Relaxed structures: Fm-3m Pd(100) on I4/mmm Ba2SnO4(001)

9 cells of Pd(100) on 4 of Ba2SnO4(001), with [01-1] along [010]; the film is strained by +0.2% and +0.2% in the plane and −0.3% along its normal. The learned potential PET-MAD placed the film on the substrate, for up to three pairs of terminations. DFT then relaxed up to 6 Å on each side of the interface, with the rest of the substrate held and the rest of the film rigid, and the same atoms of each slab alone.

The interface (Ba24O48Pd54Sn12), relaxed in r2SCAN+rVV10:
138
Lattice="8.2876 0 0 0 8.2876 0 0 0 43.2" pbc="T T F"
O 4.139 0.004 6.877
O 8.283 0.004 6.877
O 4.139 4.147 6.877
O 8.283 4.147 6.877
Ba 2.072 2.072 6.975
Ba 6.216 2.072 6.975
Ba 2.072 6.216 6.975
Ba 6.216 6.216 6.975
O 2.069 0.001 8.919
Sn 4.14 0.001 8.916
O 6.213 0.001 8.919
Sn 8.284 0.001 8.916
O 4.142 2.074 8.919
O 8.286 2.074 8.919
O 2.069 4.144 8.919
Sn 4.14 4.145 8.916
O 6.213 4.144 8.919
Sn 8.284 4.145 8.916
O 4.142 6.217 8.919
O 8.286 6.217 8.919
Ba 2.067 2.071 10.861
Ba 6.211 2.071 10.861
Ba 2.067 6.215 10.861
Ba 6.211 6.215 10.861
O -0.001 0.005 10.985
O 4.143 0.005 10.985
O -0.001 4.149 10.985
O 4.143 4.149 10.985
O 2.072 2.072 13.482
O 6.216 2.072 13.482
O 2.072 6.216 13.482
O 6.216 6.216 13.482
Ba 0 0 13.606
Ba 4.144 0 13.606
Ba 0 4.144 13.606
Ba 4.144 4.144 13.606
O 2.072 0 15.553
O 6.216 0 15.553
O 0 2.072 15.553
Sn 2.072 2.072 15.553
O 4.144 2.072 15.553
Sn 6.216 2.072 15.553
O 2.072 4.144 15.553
O 6.216 4.144 15.553
O 0 6.216 15.553
Sn 2.072 6.216 15.553
O 4.144 6.216 15.553
Sn 6.216 6.216 15.553
Ba 0 0 17.499
Ba 4.144 0 17.499
Ba 0 4.144 17.499
Ba 4.144 4.144 17.499
O 2.072 2.072 17.624
O 6.216 2.072 17.624
O 2.072 6.216 17.624
O 6.216 6.216 17.624
O 0.025 4.167 20.125
O 4.122 4.168 20.125
O 0.026 8.264 20.125
O 4.122 8.263 20.125
Ba 2.073 2.071 20.249
Ba 6.217 2.071 20.232
Ba 6.217 6.215 20.249
Ba 2.074 6.215 20.257
O 0.01 2.072 22.134
O 4.137 2.071 22.133
O 6.218 4.152 22.134
O 6.217 8.279 22.134
Sn 0.002 -0.001 22.19
Sn 4.145 -0.001 22.19
Sn 0.002 4.144 22.19
O 2.074 4.149 22.231
Sn 4.145 4.144 22.19
O 0.008 6.215 22.231
O 4.14 6.215 22.232
O 2.074 8.281 22.232
Ba 6.217 2.071 24.042
Ba 2.074 2.071 24.153
Ba 2.073 6.215 24.183
Ba 6.217 6.215 24.153
O 8.239 0.049 24.262
O 4.197 0.051 24.262
O 4.196 4.092 24.262
O 8.24 4.094 24.262
Pd 4.714 0.569 26.382
Pd 7.721 0.569 26.382
Pd 4.714 3.576 26.382
Pd 7.721 3.576 26.381
Pd 2.074 0.661 26.874
Pd 2.073 3.483 26.874
Pd 4.806 6.216 26.874
Pd 7.628 6.216 26.874
Pd 2.073 6.216 26.988
Pd 6.218 2.072 28.236
Pd 0.581 2.072 28.609
Pd 3.566 2.072 28.609
Pd 6.217 4.724 28.609
Pd 6.217 7.709 28.609
Pd 0.648 4.791 28.75
Pd 3.498 4.791 28.75
Pd 0.648 7.641 28.75
Pd 3.498 7.641 28.751
Pd 2.073 0.723 30.584
Pd 4.869 0.725 30.584
Pd 7.565 0.725 30.584
Pd 2.073 3.421 30.584
Pd 4.869 3.42 30.584
Pd 7.565 3.42 30.584
Pd 2.073 6.216 30.618
Pd 4.868 6.216 30.584
Pd 7.566 6.216 30.584
Pd 0.692 2.072 32.513
Pd 3.455 2.072 32.513
Pd 6.217 2.072 32.513
Pd 0.692 4.835 32.513
Pd 3.455 4.835 32.513
Pd 6.217 4.835 32.513
Pd 0.692 7.598 32.513
Pd 3.455 7.598 32.513
Pd 6.217 7.598 32.513
Pd 2.073 0.69 34.437
Pd 4.836 0.69 34.437
Pd 7.598 0.69 34.437
Pd 2.073 3.453 34.437
Pd 4.836 3.453 34.437
Pd 7.598 3.453 34.437
Pd 2.073 6.215 34.437
Pd 4.836 6.215 34.437
Pd 7.598 6.215 34.437
Pd 0.693 2.072 36.349
Pd 3.455 2.072 36.349
Pd 6.218 2.072 36.349
Pd 0.693 4.835 36.349
Pd 3.455 4.835 36.349
Pd 6.218 4.835 36.349
Pd 0.693 7.597 36.349
Pd 3.455 7.597 36.349
Pd 6.218 7.597 36.349

The strained slab of Fm-3m Pd(100) alone (Pd54), relaxed in r2SCAN+rVV10:
54
Lattice="8.2876 0 0 0 8.2876 0 0 0 23.04" pbc="T T F"
Pd 2.076 0.69 6.724
Pd 4.835 0.691 6.724
Pd 7.6 0.692 6.723
Pd 2.077 3.454 6.725
Pd 4.837 3.456 6.724
Pd 7.601 3.456 6.724
Pd 2.072 6.215 6.722
Pd 4.835 6.217 6.723
Pd 7.598 6.216 6.723
Pd 0.691 2.071 8.636
Pd 3.454 2.071 8.637
Pd 6.216 2.072 8.635
Pd 0.691 4.835 8.638
Pd 3.452 4.834 8.638
Pd 6.216 4.835 8.636
Pd 0.689 7.596 8.638
Pd 3.451 7.596 8.638
Pd 6.215 7.597 8.635
Pd 2.07 0.69 10.56
Pd 4.834 0.69 10.56
Pd 7.595 0.691 10.561
Pd 2.072 3.451 10.56
Pd 4.835 3.452 10.561
Pd 7.596 3.452 10.56
Pd 2.07 6.214 10.563
Pd 4.833 6.215 10.56
Pd 7.594 6.215 10.56
Pd 0.689 2.07 12.483
Pd 3.452 2.07 12.483
Pd 6.214 2.07 12.483
Pd 0.689 4.832 12.483
Pd 3.452 4.832 12.483
Pd 6.214 4.832 12.483
Pd 0.689 7.595 12.483
Pd 3.452 7.595 12.483
Pd 6.214 7.595 12.483
Pd 2.07 0.688 14.406
Pd 4.832 0.688 14.406
Pd 7.595 0.688 14.406
Pd 2.07 3.45 14.406
Pd 4.832 3.45 14.406
Pd 7.595 3.45 14.406
Pd 2.07 6.213 14.406
Pd 4.832 6.213 14.406
Pd 7.595 6.213 14.406
Pd 0.69 2.07 16.318
Pd 3.452 2.07 16.318
Pd 6.215 2.07 16.318
Pd 0.69 4.832 16.318
Pd 3.452 4.832 16.318
Pd 6.215 4.832 16.318
Pd 0.69 7.595 16.318
Pd 3.452 7.595 16.318
Pd 6.215 7.595 16.318
